Relaxed structures: P42/mnm GeO2(100) on P63/mmc BaAgP(10-10)

3 cells of GeO2(100) on 1 of BaAgP(10-10), with [010] along [1-210]; the film is strained by +2.8% and +1.9% in the plane and −2.3% along its normal. The learned potential PET-MAD placed the film on the substrate, for up to three pairs of terminations. DFT then relaxed up to 6 Å on each side of the interface, with the rest of the substrate held and the rest of the film rigid, and the same atoms of each slab alone.

The strained slab of P42/mnm GeO2(100) alone (24 Ge and 48 O atoms), relaxed in r2SCAN+rVV10:
72
Lattice="4.4837 0 0 0 8.8647 0 0 0 30.24" pbc="T T F"
O 0.581 0.712 6.628
O 0.581 3.667 6.628
O 0.581 6.622 6.627
Ge 1.075 2.19 7.592
Ge 1.075 5.144 7.592
Ge 1.075 8.1 7.592
O 2.151 0.718 8.387
O 2.151 3.672 8.387
O 2.151 6.627 8.387
O 4.297 2.194 8.914
O 4.297 5.149 8.913
O 4.297 8.104 8.914
Ge 3.404 0.716 9.751
Ge 3.404 3.671 9.751
Ge 3.404 6.626 9.751
O 2.567 2.195 10.61
O 2.567 5.15 10.61
O 2.566 8.105 10.609
O 0.327 0.717 11.031
O 0.327 3.672 11.031
O 0.326 6.627 11.032
Ge 1.164 2.193 11.896
Ge 1.164 5.148 11.896
Ge 1.164 8.103 11.896
O 2.002 0.72 12.765
O 2.002 3.674 12.765
O 2.002 6.629 12.765
O 4.244 2.198 13.178
O 4.244 5.153 13.178
O 4.244 8.108 13.178
Ge 3.406 0.715 14.046
Ge 3.406 3.67 14.046
Ge 3.406 6.625 14.046
O 2.569 2.19 14.914
O 2.569 5.145 14.914
O 2.569 8.1 14.914
O 0.326 0.713 15.327
O 0.326 3.668 15.327
O 0.326 6.623 15.327
Ge 1.164 2.193 16.194
Ge 1.164 5.148 16.194
Ge 1.164 8.103 16.194
O 2.002 0.72 17.063
O 2.002 3.674 17.063
O 2.002 6.629 17.063
O 4.244 2.198 17.476
O 4.244 5.153 17.476
O 4.244 8.108 17.476
Ge 3.406 0.715 18.343
Ge 3.406 3.67 18.343
Ge 3.406 6.625 18.343
O 2.569 2.194 19.209
O 2.569 5.149 19.209
O 2.569 8.104 19.209
O 0.325 0.717 19.63
O 0.325 3.672 19.63
O 0.325 6.627 19.63
Ge 1.162 2.193 20.489
Ge 1.162 5.148 20.489
Ge 1.162 8.103 20.489
O 2.054 0.716 21.327
O 2.054 3.67 21.327
O 2.054 6.625 21.327
O 4.391 2.194 21.854
O 4.391 5.149 21.854
O 4.391 8.104 21.854
Ge 3.315 0.711 22.649
Ge 3.315 3.666 22.649
Ge 3.315 6.621 22.649
O 2.821 2.188 23.613
O 2.821 5.143 23.613
O 2.821 8.098 23.613
